Relaxed structures from a DFT study of O on C's site next to P on Si's site in SiC (P63mc); 4H polytype, on the Si site with 4 C at 1.88 to 1.89 Å and the C site with 4 Si at 1.88 to 1.90 Å

They can include metastable forms, forms that only their symmetry keeps from distorting, and reference structures, such as a clean host or a free molecule. Many lattices were held, and may come from another functional. Learned potentials proposed many of the starting structures, and made any amorphous part.

A supercell with the defect (79 C, 1 O, 1 P and 79 Si atoms, charge +1), relaxed in r2SCAN:
160
Lattice="-6.1558 10.6622 0 7.6948 -2.6655 -10.0772 -12.3116 -5.3311 0" pbc="T T T"
Si -3.092 -5.329 -10.075
Si -0.036 -5.311 -10.075
Si -1.543 -2.654 -10.074
Si 1.527 -2.643 -10.075
Si -3.062 0.02 -10.069
Si 0.037 -0.015 -10.057
Si 3.097 -0.007 -10.076
Si 1.587 2.641 -10.059
Si -7.737 2.669 -10.073
Si -0.001 5.304 -10.067
Si 3.081 5.322 -10.075
Si 1.524 7.984 -10.075
P -1.445 2.619 -10
C -6.153 -5.337 -8.189
C -3.083 -5.329 -8.185
C -7.681 -2.663 -8.192
C -4.612 -2.661 -8.19
C -1.539 -2.663 -8.186
C 1.544 -2.675 -8.188
C 4.62 -2.684 -8.197
C -9.229 -0.001 -8.189
C -6.146 0.012 -8.199
C -3.069 0.006 -8.191
C 0.023 -0.017 -8.175
C 3.09 -0.008 -8.188
C -1.459 2.62 -8.164
C -10.773 2.661 -8.186
C -7.698 2.672 -8.185
C -4.586 2.691 -8.241
C 1.567 2.653 -8.176
C -6.165 5.334 -8.187
C -3.081 5.287 -8.24
C 0.004 5.32 -8.188
Si -4.617 -6.223 -7.555
Si -6.15 -3.555 -7.563
Si -3.078 -3.553 -7.555
Si -0.002 -3.552 -7.554
Si -7.688 -0.886 -7.562
Si -4.612 -0.883 -7.564
Si -1.529 -0.89 -7.553
Si 4.62 -0.899 -7.563
Si -9.234 1.774 -7.553
Si -6.151 1.787 -7.576
Si -3.057 1.777 -7.573
Si 3.1 1.77 -7.552
Si -4.627 4.448 -7.563
Si -1.525 4.423 -7.57
Si 1.551 4.433 -7.554
Si -3.075 7.093 -7.575
Si 0.004 7.1 -7.556
Si 1.555 -0.902 -7.548
Si 0.053 1.746 -7.524
Si -7.706 4.449 -7.547
C -7.7 -6.228 -5.67
C -9.226 -3.558 -5.66
C -6.158 -3.552 -5.668
C -3.083 -3.549 -5.655
C -10.77 -0.893 -5.661
C -7.692 -0.883 -5.667
C -4.619 -0.877 -5.672
C -1.538 -0.89 -5.658
C 1.543 -0.898 -5.659
C -12.309 1.774 -5.661
C -9.233 1.779 -5.659
C -6.15 1.792 -5.678
C -3.072 1.783 -5.679
C -10.777 4.445 -5.654
C -4.62 4.444 -5.671
C -1.538 4.433 -5.677
C -6.158 7.107 -5.66
C -3.076 7.092 -5.678
C 0.019 1.764 -5.641
C -7.71 4.455 -5.642
Si -6.169 -5.332 -5.058
Si -4.624 -2.651 -5.059
Si -10.763 -2.669 -5.029
Si -7.695 -2.661 -5.043
Si -1.538 -2.668 -5.035
Si -9.233 0.002 -5.038
Si -6.157 0.012 -5.05
Si -3.076 0.003 -5.047
Si 0.007 -0.011 -5.029
Si 3.076 -0.004 -5.041
Si -10.769 2.666 -5.036
Si -7.697 2.673 -5.036
Si -4.611 2.669 -5.044
Si -1.528 2.658 -5.041
Si -9.253 5.344 -5.019
Si -6.16 5.334 -5.032
Si -3.076 5.323 -5.044
Si 0.003 5.326 -5.043
Si -4.614 7.988 -5.041
Si -1.539 7.989 -5.046
C -9.249 -5.332 -3.154
C -7.705 -2.657 -3.151
C -4.636 -2.639 -3.165
C -12.313 0 -3.153
C -6.164 0.019 -3.161
C -3.082 -0.001 -3.156
C -13.854 2.667 -3.155
C -4.614 2.667 -3.156
C -1.538 2.66 -3.153
C -12.345 5.335 -3.164
C -3.076 5.327 -3.155
C -4.616 7.99 -3.151
C -10.774 -2.665 -3.144
C -9.237 0.006 -3.149
C -0.005 -0.011 -3.145
C -10.77 2.673 -3.141
C -7.701 2.681 -3.144
C -6.164 5.331 -3.14
C -9.283 5.361 -3.079
C -7.697 7.987 -3.14
Si -10.857 6.268 -2.596
Si -10.785 -4.444 -2.518
Si -7.731 -4.432 -2.527
Si -12.313 -1.778 -2.52
Si -9.244 -1.769 -2.517
Si -3.079 -1.779 -2.537
Si -6.181 -1.749 -2.529
Si -13.849 0.889 -2.524
Si -10.775 0.892 -2.52
Si -7.702 0.9 -2.518
Si -4.619 0.891 -2.524
Si -1.541 0.882 -2.522
Si -15.394 3.554 -2.521
Si -12.314 3.557 -2.538
Si -9.236 3.565 -2.496
Si -6.151 3.552 -2.515
Si -3.073 3.551 -2.521
Si -7.699 6.215 -2.494
Si -4.613 6.215 -2.517
Si -6.155 8.877 -2.517
O -11.304 6.522 -0.888
C -10.801 -4.443 -0.623
C -12.317 -1.773 -0.625
C -9.255 -1.764 -0.623
C -6.196 -1.733 -0.629
C -13.833 0.907 -0.629
C -10.769 0.912 -0.625
C -7.697 0.893 -0.623
C -4.614 0.88 -0.628
C -1.552 0.87 -0.627
C -6.133 3.541 -0.62
C -15.392 3.56 -0.625
C -12.28 3.609 -0.643
C -9.176 3.552 -0.583
C -3.066 3.555 -0.626
C -13.92 6.234 -0.628
C -7.651 6.169 -0.582
C -4.594 6.215 -0.623
C -9.259 8.825 -0.643
C -6.165 8.865 -0.622
Si -15.37 0.004 -0.002
Si -12.306 0.009 -0.001
Si -3.088 -0.02 -0.005
Si -13.845 2.685 -0.006
Si -1.539 2.658 -0.001
Si -12.408 5.36 -0.031
Si -10.84 8.057 -0.031
